Relaxed crystal structures

MgRh2 (Pnma), relaxed in r2SCAN+rVV10:
{"group": "Pnma", "cell": {"a": 5.436, "b": 3.894, "c": 8.18}, "sites": [["Mg", "4c", 0.1241, 0.25, 0.0936], ["Rh", "4c", 0.1271, 0.25, 0.7453], ["Rh", "4c", 0.1183, 0.25, 0.4216]]}

MgPd2 (Cmcm), relaxed in r2SCAN+rVV10:
{"group": "Cmcm", "cell": {"a": 3.789, "b": 11.945, "c": 4.04}, "sites": [["Mg", "4c", 0, 0.0915, 0.25], ["Pd", "4c", 0, 0.4184, 0.25], ["Pd", "4c", 0, 0.7475, 0.25]]}

MgBi2 (Fd-3m), relaxed in r2SCAN+rVV10:
{"group": "Fd-3m", "origin": 2, "cell": {"a": 9.178}, "sites": [["Mg", "8a", 0.125, 0.125, 0.125], ["Bi", "16d", 0.5, 0.5, 0.5]]}
